Relaxed structures: P21/c Ca3WO6(010) on Fd-3m Si(100)

2 cells of Ca3WO6(010) on 6 of Si(100), with [100] along [001]; the film is strained by +2.3% and −1.6% in the plane and +0.1% along its normal. The learned potential PET-MAD placed the film on the substrate, for up to three pairs of terminations. DFT then relaxed up to 6 Å on each side of the interface, with the rest of the substrate held and the rest of the film rigid, and the same atoms of each slab alone.

The interface (42 Ca, 12 H, 84 O, 102 Si and 14 W atoms), relaxed in r2SCAN+rVV10:
254
Lattice="3.8403 3.8403 0 -11.5209 11.5209 0 0 0 57.6" pbc="T T F"
H -1.918 5.5 6.81
H 1.923 5.5 6.81
H -5.758 9.34 6.81
H -1.918 9.34 6.81
H -9.598 13.18 6.81
H -5.758 13.18 6.81
H -1.926 3.691 7.96
H 1.915 3.691 7.96
H -5.766 7.531 7.96
H -1.926 7.531 7.96
H -9.606 11.371 7.96
H -5.766 11.371 7.96
Si -1.92 2.223 8.184
Si 1.92 2.223 8.184
Si -5.761 6.063 8.184
Si -1.92 6.063 8.184
Si -9.601 9.904 8.184
Si -5.761 9.904 8.184
Si -0.001 1.895 9.475
Si -3.842 5.736 9.475
Si -0.001 5.736 9.475
Si -7.682 9.576 9.475
Si -3.842 9.576 9.475
Si -7.682 13.416 9.475
Si 0 3.818 10.831
Si -3.84 7.658 10.831
Si 0 7.658 10.831
Si -7.68 11.498 10.831
Si -3.84 11.498 10.831
Si -7.68 15.339 10.831
Si -1.92 3.842 12.187
Si 1.92 3.842 12.187
Si -5.761 7.683 12.187
Si -1.92 7.683 12.187
Si -9.601 11.523 12.187
Si -5.761 11.523 12.187
Si -1.92 1.92 13.542
Si 1.92 1.92 13.542
Si -5.76 5.76 13.542
Si -1.92 5.76 13.542
Si -9.601 9.601 13.542
Si -5.76 9.601 13.542
Si 0 1.92 14.9
Si -3.84 5.76 14.9
Si 0 5.76 14.9
Si -7.681 9.601 14.9
Si -3.84 9.601 14.9
Si -7.681 13.441 14.9
Si 0 0 16.258
Si -3.84 3.84 16.258
Si 0 3.84 16.258
Si -7.681 7.681 16.258
Si -3.84 7.681 16.258
Si -7.681 11.521 16.258
Si -1.92 3.84 17.615
Si 1.92 3.84 17.615
Si -5.76 7.681 17.615
Si -1.92 7.681 17.615
Si -9.601 11.521 17.615
Si -5.76 11.521 17.615
Si -1.92 1.92 18.973
Si 1.92 1.92 18.973
Si -5.76 5.76 18.973
Si -1.92 5.76 18.973
Si -9.601 9.601 18.973
Si -5.76 9.601 18.973
Si 0 1.92 20.331
Si -3.84 5.76 20.331
Si 0 5.76 20.331
Si -7.681 9.601 20.331
Si -3.84 9.601 20.331
Si -7.681 13.441 20.331
Si 0 0 21.689
Si -3.84 3.84 21.689
Si 0 3.84 21.689
Si -7.681 7.681 21.689
Si -3.84 7.681 21.689
Si -7.681 11.521 21.689
Si -1.92 3.84 23.046
Si 1.92 3.84 23.046
Si -5.76 7.681 23.046
Si -1.92 7.681 23.046
Si -9.601 11.521 23.046
Si -5.76 11.521 23.046
Si -1.92 1.92 24.404
Si 1.92 1.92 24.404
Si -5.76 5.76 24.404
Si -1.92 5.76 24.404
Si -9.601 9.601 24.404
Si -5.76 9.601 24.404
Si -0.002 5.768 25.702
Si -7.686 13.44 25.677
Si -0.003 1.895 25.78
Si -3.845 5.798 25.845
Si -7.67 9.581 25.819
Si -3.829 9.598 25.764
Si 0.009 3.877 27.056
Si -0.039 7.616 27.109
Si -7.689 11.604 27.067
Si -7.704 15.268 27.089
Si -7.6 7.616 27.192
Si -3.834 7.776 27.247
Si -1.913 3.823 28.361
Si -9.617 11.492 28.42
Si -5.768 11.605 28.416
Si 1.896 3.777 28.466
Si -1.874 7.66 28.599
Si -5.723 7.695 28.718
Si 1.139 1.846 29.65
Si -1.438 1.9 29.65
Si -2.439 5.625 29.744
Si -9.035 9.644 29.762
Si -6.521 9.805 29.768
Si -4.924 5.714 29.925
O 1.564 5.806 31.065
O -9.645 13.176 31.204
O -6.228 10.371 31.345
O -4.02 7.941 31.626
Ca -7.312 12.569 31.779
Ca -1.829 7.303 32.069
Ca -2.125 3.842 32.301
O -6.672 7.453 32.256
Ca -7.881 9.358 32.506
O -0.09 2.484 32.572
W -4.996 6.73 32.59
Ca 1.251 4.413 32.689
Ca -4.473 9.833 32.745
W 0.923 0.964 32.773
O -7.996 14.995 32.834
O -3.331 5.745 32.913
O -8.995 11.49 32.94
O -1.995 9.053 33.459
O 0.119 6.579 33.66
O -5.822 12.493 33.749
O -4.765 7.715 34.22
O -1.111 4.295 34.395
O -6.822 10.043 34.42
O 1.148 1.403 34.539
O 1.563 4.721 34.972
Ca -3.492 5.058 35.047
O -4.205 10.615 34.986
Ca -9.128 10.845 35.191
W -0.171 5.648 35.325
W -5.893 11.429 35.342
Ca 2.796 2.81 35.375
Ca -3.013 8.598 35.382
Ca -0.681 2.448 35.738
O -1.805 6.572 35.668
O -7.573 12.34 35.741
Ca -6.385 8.213 35.769
O -3.08 3.16 36.328
O -8.857 8.937 36.389
O -5.133 5.544 36.688
O -10.912 11.268 36.713
O -0.349 4.617 36.978
O -6.109 10.377 36.978
O 1.659 2.257 37.264
O -4.102 8.018 37.264
Ca -1.521 7.204 37.922
Ca -7.282 12.964 37.922
O -0.876 1.702 37.965
O -6.636 7.462 37.965
W 0.841 0.857 38.274
Ca -2.039 3.739 38.276
W -4.92 6.617 38.274
Ca -7.799 9.499 38.276
Ca 1.283 4.111 38.629
O -3.203 5.77 38.581
Ca -4.478 9.871 38.629
O -8.963 11.531 38.581
O -1.898 9.061 39.287
O -7.659 14.821 39.287
O 0.109 6.706 39.575
O -5.652 12.466 39.575
O 1.07 1.901 39.883
O -4.691 7.661 39.883
O -0.936 4.26 40.171
O -6.697 10.02 40.171
Ca -3.518 5.072 40.828
Ca -9.279 10.833 40.828
O 1.597 4.81 40.874
O -4.164 10.57 40.874
Ca 2.761 2.776 41.182
W -0.119 5.659 41.183
Ca -2.999 8.536 41.182
W -5.879 11.419 41.183
Ca -0.563 2.405 41.536
O -1.835 6.503 41.492
Ca -6.324 8.165 41.536
O -7.596 12.263 41.492
O -3.137 3.216 42.193
O -8.898 8.976 42.193
O -5.148 5.571 42.481
O -10.908 11.332 42.481
O -0.349 4.617 42.793
O -6.109 10.377 42.793
O 1.659 2.257 43.079
O -4.102 8.018 43.079
Ca -1.521 7.204 43.737
Ca -7.282 12.964 43.737
O -0.876 1.702 43.78
O -6.636 7.462 43.78
W 0.841 0.857 44.089
Ca -2.039 3.739 44.092
W -4.92 6.617 44.089
Ca -7.799 9.499 44.092
Ca 1.283 4.111 44.445
O -3.203 5.77 44.396
Ca -4.478 9.871 44.445
O -8.963 11.531 44.396
O -1.898 9.061 45.102
O -7.659 14.821 45.102
O 0.109 6.706 45.391
O -5.652 12.466 45.391
O 1.07 1.901 45.699
O -4.691 7.661 45.699
O -0.951 4.316 45.936
O -6.711 10.077 45.936
Ca -3.36 4.992 46.574
Ca -9.12 10.752 46.574
O 1.607 4.752 46.717
O -4.154 10.513 46.717
W -0.1 5.666 47.042
Ca -3.015 8.454 47.002
W -5.86 11.427 47.042
Ca -8.775 14.215 47.002
Ca -0.67 2.491 47.276
Ca -6.431 8.251 47.276
O -1.781 6.523 47.394
O -7.542 12.283 47.394
O -3.002 3.171 48.002
O -5.069 5.648 48.031
O -8.762 8.932 48.002
O -10.83 11.409 48.031
O -0.366 4.544 48.525
O -6.127 10.304 48.525
O 1.894 2.273 49.137
O -3.867 8.033 49.137
O -0.604 1.91 49.606
W -4.837 6.469 49.613
O -6.364 7.67 49.606
W -10.597 12.229 49.613
Ca -1.454 7.068 49.832
Ca -7.214 12.829 49.832
Ca -2.053 3.723 50.099
Ca 1.442 4.375 50.081
Ca -7.814 9.484 50.099
Ca -4.319 10.136 50.081
O -3.24 5.699 50.189
O -9 11.459 50.189
O 0.295 6.117 50.784
O -1.964 9.288 50.756
O -5.465 11.878 50.784
O -7.725 15.049 50.756

The strained slab of P21/c Ca3WO6(010) alone (42 Ca, 84 O and 14 W atoms), relaxed in r2SCAN+rVV10:
140
Lattice="3.8403 3.8403 0 -11.5209 11.5209 0 0 0 33.6" pbc="T T F"
O 1.744 2.059 7.245
O -0.537 5.205 7.219
O -4.016 7.819 7.245
O -6.298 10.966 7.219
O -0.835 1.773 7.793
O -6.596 7.533 7.793
Ca -2.019 3.764 7.885
Ca -1.673 6.961 7.887
Ca -7.78 9.525 7.885
Ca -7.434 12.721 7.887
Ca 1.203 4.263 8.179
Ca -4.557 10.024 8.179
W 0.767 1.028 8.374
O -3.465 5.583 8.358
W -4.994 6.788 8.374
O -9.225 11.343 8.358
O -2.1 9.057 8.882
O -7.861 14.817 8.882
O 0.137 6.786 9.459
O -5.623 12.547 9.459
O 0.998 1.854 9.951
O -1.064 4.308 9.984
O -4.762 7.614 9.95
O -6.825 10.068 9.984
O 1.551 4.81 10.598
O -4.209 10.57 10.598
Ca -3.407 4.995 10.695
Ca -9.168 10.756 10.695
W -0.135 5.668 10.945
W -5.895 11.429 10.945
Ca 2.781 2.878 10.995
Ca -2.98 8.638 10.995
O -1.843 6.571 11.263
O -7.604 12.332 11.263
Ca -0.714 2.504 11.413
Ca -6.474 8.265 11.413
O -3.115 3.175 12.041
O -8.875 8.936 12.041
O -5.125 5.558 12.296
O -10.885 11.319 12.296
O -0.351 4.632 12.598
O -6.111 10.393 12.598
O 1.656 2.273 12.884
O -4.104 8.033 12.884
Ca -1.524 7.219 13.541
Ca -7.284 12.979 13.541
O -0.878 1.717 13.585
O -6.639 7.477 13.585
W 0.838 0.872 13.893
Ca -2.041 3.754 13.896
W -4.922 6.633 13.893
Ca -7.801 9.514 13.896
Ca 1.281 4.126 14.249
O -3.205 5.786 14.2
Ca -4.48 9.887 14.249
O -8.965 11.546 14.2
O -1.901 9.076 14.907
O -7.661 14.836 14.907
O 0.106 6.721 15.195
O -5.654 12.482 15.195
O 1.068 1.916 15.503
O -4.693 7.676 15.503
O -0.938 4.275 15.791
O -6.699 10.035 15.791
Ca -3.52 5.088 16.448
Ca -9.281 10.848 16.448
O 1.595 4.825 16.494
O -4.166 10.586 16.494
Ca 2.759 2.791 16.802
W -0.121 5.674 16.803
Ca -3.001 8.552 16.802
W -5.881 11.435 16.803
O -1.837 6.518 17.111
O -7.598 12.279 17.111
Ca -0.565 2.42 17.156
Ca -6.326 8.181 17.156
O -3.14 3.231 17.813
O -8.9 8.992 17.813
O -5.15 5.586 18.101
O -10.91 11.347 18.101
O -0.351 4.632 18.413
O -6.111 10.393 18.413
O 1.656 2.273 18.699
O -4.104 8.033 18.699
O -0.878 1.717 19.4
Ca -1.524 7.219 19.357
O -6.639 7.477 19.4
Ca -7.284 12.979 19.357
W 0.838 0.872 19.709
Ca -2.041 3.754 19.711
W -4.922 6.633 19.709
Ca -7.801 9.514 19.711
O -3.205 5.786 20.016
O -8.965 11.546 20.016
Ca 1.281 4.126 20.064
Ca -4.48 9.887 20.064
O -1.901 9.076 20.722
O -7.661 14.836 20.722
O 0.106 6.721 21.011
O -5.654 12.482 21.011
O 1.068 1.916 21.318
O -4.693 7.676 21.318
O -0.953 4.332 21.556
O -6.713 10.092 21.556
Ca -3.362 5.007 22.194
Ca -9.122 10.767 22.194
O 1.605 4.768 22.337
O -4.156 10.528 22.337
Ca -3.017 8.47 22.621
Ca -8.777 14.23 22.621
W -0.102 5.681 22.661
W -5.863 11.442 22.661
Ca -0.672 2.506 22.896
Ca -6.433 8.267 22.896
O -1.783 6.538 23.014
O -7.544 12.299 23.014
O -3.004 3.186 23.621
O -8.765 8.947 23.621
O -5.072 5.664 23.651
O -10.832 11.424 23.651
O -0.369 4.559 24.145
O -6.129 10.32 24.145
O 1.891 2.288 24.756
O -3.869 8.048 24.756
O -0.606 1.925 25.226
W -4.839 6.484 25.233
O -6.366 7.685 25.226
W -10.599 12.245 25.233
Ca -1.456 7.084 25.451
Ca -7.216 12.844 25.451
Ca -2.055 3.739 25.719
Ca 1.44 4.39 25.701
Ca -7.816 9.499 25.719
Ca -4.321 10.151 25.701
O -3.242 5.714 25.808
O -9.002 11.475 25.808
O 0.293 6.133 26.403
O -1.967 9.304 26.376
O -5.467 11.893 26.403
O -7.727 15.064 26.376

The interface (42 Ca, 12 H, 84 O, 102 Si and 14 W atoms), relaxed in r2SCAN+rVV10:
254
Lattice="3.8403 3.8403 0 -11.5209 11.5209 0 0 0 57.6" pbc="T T F"
H -1.918 5.5 6.552
H 1.923 5.5 6.552
H -5.758 9.34 6.552
H -1.918 9.34 6.552
H -9.598 13.18 6.552
H -5.758 13.18 6.552
H -1.926 3.691 7.702
H 1.915 3.691 7.702
H -5.766 7.531 7.702
H -1.926 7.531 7.702
H -9.606 11.371 7.702
H -5.766 11.371 7.702
Si -1.92 2.223 7.925
Si 1.92 2.223 7.925
Si -5.761 6.063 7.925
Si -1.92 6.063 7.925
Si -9.601 9.904 7.925
Si -5.761 9.904 7.925
Si -0.001 1.895 9.216
Si -3.842 5.736 9.216
Si -0.001 5.736 9.216
Si -7.682 9.576 9.216
Si -3.842 9.576 9.216
Si -7.682 13.416 9.216
Si 0 3.818 10.573
Si -3.84 7.658 10.573
Si 0 7.658 10.573
Si -7.68 11.498 10.573
Si -3.84 11.498 10.573
Si -7.68 15.339 10.573
Si -1.92 3.842 11.929
Si 1.92 3.842 11.929
Si -5.761 7.683 11.929
Si -1.92 7.683 11.929
Si -9.601 11.523 11.929
Si -5.761 11.523 11.929
Si -1.92 1.92 13.284
Si 1.92 1.92 13.284
Si -5.76 5.76 13.284
Si -1.92 5.76 13.284
Si -9.601 9.601 13.284
Si -5.76 9.601 13.284
Si 0 1.92 14.641
Si -3.84 5.76 14.641
Si 0 5.76 14.641
Si -7.681 9.601 14.641
Si -3.84 9.601 14.641
Si -7.681 13.441 14.641
Si 0 0 15.999
Si -3.84 3.84 15.999
Si 0 3.84 15.999
Si -7.681 7.681 15.999
Si -3.84 7.681 15.999
Si -7.681 11.521 15.999
Si -1.92 3.84 17.357
Si 1.92 3.84 17.357
Si -5.76 7.681 17.357
Si -1.92 7.681 17.357
Si -9.601 11.521 17.357
Si -5.76 11.521 17.357
Si -1.92 1.92 18.715
Si 1.92 1.92 18.715
Si -5.76 5.76 18.715
Si -1.92 5.76 18.715
Si -9.601 9.601 18.715
Si -5.76 9.601 18.715
Si 0 1.92 20.072
Si -3.84 5.76 20.072
Si 0 5.76 20.072
Si -7.681 9.601 20.072
Si -3.84 9.601 20.072
Si -7.681 13.441 20.072
Si 0 0 21.43
Si -3.84 3.84 21.43
Si 0 3.84 21.43
Si -7.681 7.681 21.43
Si -3.84 7.681 21.43
Si -7.681 11.521 21.43
Si -1.92 3.84 22.788
Si 1.92 3.84 22.788
Si -5.76 7.681 22.788
Si -1.92 7.681 22.788
Si -9.601 11.521 22.788
Si -5.76 11.521 22.788
Si -1.92 1.92 24.146
Si 1.92 1.92 24.146
Si -5.76 5.76 24.146
Si -1.92 5.76 24.146
Si -9.601 9.601 24.146
Si -5.76 9.601 24.146
Si -0.014 1.987 25.5
Si -0.01 5.69 25.539
Si -3.838 5.753 25.548
Si -7.654 9.56 25.454
Si -3.85 9.63 25.494
Si -7.687 13.454 25.496
Si -0.001 0.064 26.785
Si -7.718 11.459 26.757
Si -0.041 7.607 26.869
Si -7.64 7.701 26.881
Si -3.816 7.747 26.862
Si -0.031 3.808 27.029
Si -9.614 11.481 28.114
Si -5.808 11.741 28.104
Si 2.038 3.712 28.264
Si -5.692 7.574 28.289
Si -1.932 7.731 28.267
Si -2.072 3.811 28.363
Si -5.809 9.727 29.177
Si -2.653 5.832 29.507
Si -8.986 13.268 29.489
Si -6.453 13.532 29.491
Si 1.704 5.575 29.658
Si -5.077 5.741 29.69
O 0.357 4.916 30.487
O -6.117 9.978 30.738
O -1.38 2.035 31.152
O -3.772 11.404 31.297
Ca -8.19 9.782 31.821
Ca -2.326 4.248 31.904
Ca -2.098 7.621 31.962
O -4.048 8.801 32.089
O 1.865 3.249 32.17
Ca -7.79 13.348 32.168
W 0.939 4.835 32.321
W -4.889 10.452 32.373
Ca 0.402 1.508 32.518
O 0.009 6.556 32.541
Ca -5.637 7.252 32.48
O -5.891 12.12 32.639
O -0.466 4.023 33.188
O -6.403 9.603 33.242
O -8.78 11.733 33.402
O -2.883 5.984 33.461
O 2.043 5.263 33.766
O -3.92 10.735 33.943
O -1.496 8.729 34
O -7.316 14.579 34.031
Ca -0.778 6.356 34.729
O -4.86 7.445 34.73
O 0.956 1.76 34.777
Ca -6.495 11.96 34.8
W -3.989 5.77 35.027
Ca -6.845 8.632 35.138
W -9.742 11.531 35.053
Ca -1.03 2.958 35.154
Ca 2.412 3.433 35.413
O -3.098 4.083 35.403
Ca -3.339 9.049 35.432
O -8.896 9.834 35.383
O -2.624 6.662 36.058
O -8.354 12.373 36.064
O -0.232 4.658 36.362
O -6.034 10.347 36.401
O -5.031 5.544 36.678
O -10.791 11.304 36.678
O -1.63 1.79 36.964
O -7.39 7.551 36.964
Ca -2.444 4.371 37.622
Ca -8.205 10.131 37.622
O 1.654 3.096 37.665
O -4.106 8.856 37.665
W 0.81 4.813 37.974
Ca -2.069 7.694 37.976
W -4.951 10.573 37.974
Ca -7.829 13.454 37.976
Ca 0.224 1.414 38.33
O -0.037 6.53 38.281
Ca -5.537 7.175 38.33
O -5.798 12.29 38.281
O -0.587 3.994 38.987
O -6.348 9.754 38.987
O -2.942 6.001 39.276
O -8.702 11.761 39.276
O 1.853 5.042 39.584
O -3.907 10.802 39.584
O -1.548 8.796 39.871
O -7.308 14.557 39.871
Ca -0.735 6.214 40.528
Ca -6.496 11.975 40.528
O 0.923 1.729 40.574
O -4.838 7.489 40.574
Ca -1.111 2.893 40.882
W -3.989 5.773 40.883
Ca -6.872 8.654 40.882
W -9.749 11.534 40.883
Ca 2.358 3.409 41.236
O -3.145 4.057 41.192
Ca -3.403 9.169 41.236
O -8.905 9.817 41.192
O -2.591 6.595 41.893
O -8.352 12.355 41.893
O -0.236 4.585 42.181
O -5.997 10.345 42.181
O -5.031 5.544 42.493
O -10.791 11.304 42.493
O -1.63 1.79 42.78
O -7.39 7.551 42.78
Ca -2.444 4.371 43.437
Ca -8.205 10.131 43.437
O 1.654 3.096 43.481
O -4.106 8.856 43.481
W 0.81 4.813 43.789
Ca -2.069 7.694 43.792
W -4.951 10.573 43.789
Ca -7.829 13.454 43.792
Ca 0.224 1.414 44.145
O -0.037 6.53 44.096
Ca -5.537 7.175 44.145
O -5.798 12.29 44.096
O -0.587 3.994 44.802
O -6.348 9.754 44.802
O -2.942 6.001 45.091
O -8.702 11.761 45.091
O 1.853 5.042 45.399
O -3.907 10.802 45.399
O -1.59 8.832 45.757
O -7.351 14.593 45.757
O 0.966 1.72 46.414
Ca -0.674 6.088 46.381
O -4.794 7.48 46.414
Ca -6.434 11.849 46.381
Ca -1.09 2.862 46.626
Ca -6.851 8.623 46.626
W -3.985 5.756 46.694
W -9.745 11.517 46.694
O -3.174 4.013 46.927
O -8.935 9.773 46.927
Ca 2.192 3.541 47.136
Ca -3.568 9.301 47.136
O -2.506 6.443 47.763
O -8.267 12.204 47.763
O -0.155 4.417 47.942
O -5.915 10.178 47.942
O -4.912 5.596 48.424
O -10.672 11.356 48.424
O -1.728 1.807 48.468
O -7.488 7.568 48.468
Ca -2.283 4.146 49.045
Ca -8.044 9.907 49.045
O 1.806 3.049 49.358
Ca -1.968 7.723 49.45
O -3.954 8.809 49.358
Ca -7.728 13.484 49.45
Ca 0.051 1.722 49.769
W 0.812 4.849 49.774
Ca -5.71 7.483 49.769
W -4.949 10.61 49.774
O -0.064 6.529 49.865
O -5.824 12.289 49.865
O -0.546 3.875 50.51
O -6.307 9.636 50.51
O 2.035 5.033 51.051
O -3.725 10.793 51.051

The strained slab of P21/c Ca3WO6(010) alone (42 Ca, 84 O and 14 W atoms), relaxed in r2SCAN+rVV10:
140
Lattice="3.8403 3.8403 0 -11.5209 11.5209 0 0 0 33.6" pbc="T T F"
O -0.412 4.57 6.643
O -6.172 10.331 6.643
O -1.687 1.896 7.194
O -7.446 7.656 7.194
O 1.67 3.079 7.843
O -4.09 8.84 7.841
Ca -2.282 4.045 7.903
W 0.797 4.756 7.934
Ca -8.041 9.805 7.902
W -4.962 10.517 7.933
Ca -2.174 7.644 8.215
Ca -7.934 13.405 8.216
O -0.192 6.561 8.345
O -5.951 12.322 8.345
Ca 0.051 1.614 8.645
Ca -5.708 7.374 8.645
O -0.516 3.964 9.227
O -6.276 9.724 9.226
O -3.08 5.943 9.251
O -8.835 11.703 9.255
O 1.758 5.186 9.761
O -4.002 10.946 9.76
O -1.642 8.92 9.911
O -7.401 14.684 9.909
Ca -0.591 6.074 10.553
Ca -6.353 11.833 10.552
O 0.925 1.752 10.763
O -4.838 7.512 10.763
W -4.012 5.773 10.988
W -9.772 11.534 10.988
Ca -1.143 2.905 11.065
Ca -6.905 8.665 11.064
Ca 2.294 3.5 11.298
O -3.2 4.056 11.269
Ca -3.468 9.259 11.299
O -8.962 9.815 11.27
O -2.567 6.559 11.905
O -8.326 12.318 11.907
O -0.281 4.574 12.318
O -6.041 10.334 12.318
O -5.055 5.519 12.59
O -10.815 11.279 12.59
O -1.654 1.765 12.876
O -7.414 7.526 12.876
Ca -2.468 4.346 13.534
Ca -8.229 10.107 13.534
O 1.631 3.071 13.577
O -4.13 8.832 13.577
W 0.786 4.788 13.886
Ca -2.093 7.669 13.889
W -4.974 10.548 13.886
Ca -7.853 13.43 13.889
Ca 0.2 1.39 14.242
O -0.061 6.505 14.193
Ca -5.561 7.15 14.242
O -5.822 12.265 14.193
O -0.611 3.969 14.899
O -6.372 9.729 14.899
O -2.966 5.976 15.188
O -8.726 11.736 15.188
O 1.83 5.017 15.496
O -3.931 10.778 15.496
O -1.572 8.771 15.783
O -7.332 14.532 15.783
Ca -0.759 6.19 16.441
Ca -6.52 11.95 16.441
O 0.899 1.704 16.486
O -4.862 7.464 16.486
Ca -1.135 2.869 16.794
W -4.013 5.749 16.795
Ca -6.896 8.629 16.794
W -9.773 11.509 16.795
Ca 2.334 3.384 17.148
O -3.169 4.032 17.104
Ca -3.426 9.145 17.148
O -8.929 9.793 17.104
O -2.615 6.57 17.805
O -8.376 12.331 17.805
O -0.26 4.56 18.093
O -6.021 10.32 18.093
O -5.055 5.519 18.405
O -10.815 11.279 18.405
O -1.654 1.765 18.692
O -7.414 7.526 18.692
Ca -2.468 4.346 19.349
Ca -8.229 10.107 19.349
O 1.631 3.071 19.393
O -4.13 8.832 19.393
W 0.786 4.788 19.701
Ca -2.093 7.669 19.704
W -4.974 10.548 19.701
Ca -7.853 13.43 19.704
O -0.061 6.505 20.008
O -5.822 12.265 20.008
Ca 0.2 1.39 20.057
Ca -5.561 7.15 20.057
O -0.611 3.969 20.714
O -6.372 9.729 20.714
O -2.966 5.976 21.003
O -8.726 11.736 21.003
O 1.83 5.017 21.311
O -3.931 10.778 21.311
O -1.614 8.808 21.669
O -7.375 14.568 21.669
O 0.942 1.695 22.326
Ca -0.698 6.063 22.294
O -4.818 7.455 22.326
Ca -6.458 11.824 22.294
Ca -1.114 2.837 22.538
Ca -6.875 8.598 22.538
W -4.009 5.731 22.606
W -9.769 11.492 22.606
O -3.198 3.988 22.839
O -8.959 9.748 22.839
Ca 2.169 3.516 23.048
Ca -3.592 9.276 23.048
O -2.53 6.419 23.675
O -8.291 12.179 23.675
O -0.179 4.393 23.854
O -5.939 10.153 23.854
O -4.936 5.571 24.336
O -10.696 11.332 24.336
O -1.752 1.783 24.38
O -7.512 7.543 24.38
Ca -2.307 4.122 24.957
Ca -8.068 9.882 24.957
O 1.782 3.024 25.27
O -3.978 8.784 25.27
Ca -1.992 7.699 25.362
Ca -7.752 13.459 25.362
Ca 0.027 1.698 25.681
W 0.788 4.825 25.686
Ca -5.734 7.458 25.681
W -4.973 10.585 25.686
O -0.088 6.504 25.778
O -5.848 12.264 25.778
O -0.57 3.851 26.422
O -6.331 9.611 26.422
O 2.011 5.008 26.964
O -3.749 10.769 26.964
